Relaxed crystal structures

Sc3MoN4 (P-1), relaxed in r2SCAN:
{"group": "P-1", "cell": {"a": 6.23, "b": 6.292, "c": 8.894, "alpha": 91.16, "beta": 90.03, "gamma": 90.04}, "sites": [["Mo", "2i", 0.1451, 0.1039, 0.1067], ["Mo", "2i", 0.6039, 0.108, 0.108], ["Sc", "2i", 0.1248, 0.6191, 0.1248], ["Sc", "2i", 0.6254, 0.6152, 0.1279], ["Sc", "2i", 0.3734, 0.3688, 0.3743], ["Sc", "2i", 0.8764, 0.3678, 0.3703], ["Sc", "2i", 0.3743, 0.8725, 0.3754], ["Sc", "2i", 0.8755, 0.876, 0.3706], ["N", "2i", 0.3744, 0.3675, 0.1219], ["N", "2i", 0.8751, 0.3578, 0.1206], ["N", "2i", 0.3787, 0.8551, 0.1295], ["N", "2i", 0.8715, 0.8729, 0.1274], ["N", "2i", 0.1276, 0.1205, 0.3714], ["N", "2i", 0.6217, 0.1214, 0.3698], ["N", "2i", 0.1239, 0.6217, 0.3739], ["N", "2i", 0.6261, 0.6193, 0.3744]]}

TiMoN2 (P21/m), relaxed in r2SCAN:
{"group": "P2_1/m", "cell": {"a": 5.194, "b": 2.975, "c": 5.302, "beta": 107.35}, "sites": [["Ti", "2e", 0.2292, 0.25, -0.0312], ["Mo", "2e", 0.7134, 0.25, 0.4827], ["N", "2e", 0.526, 0.25, 0.7826], ["N", "2e", 1.007, 0.25, 0.2554]]}
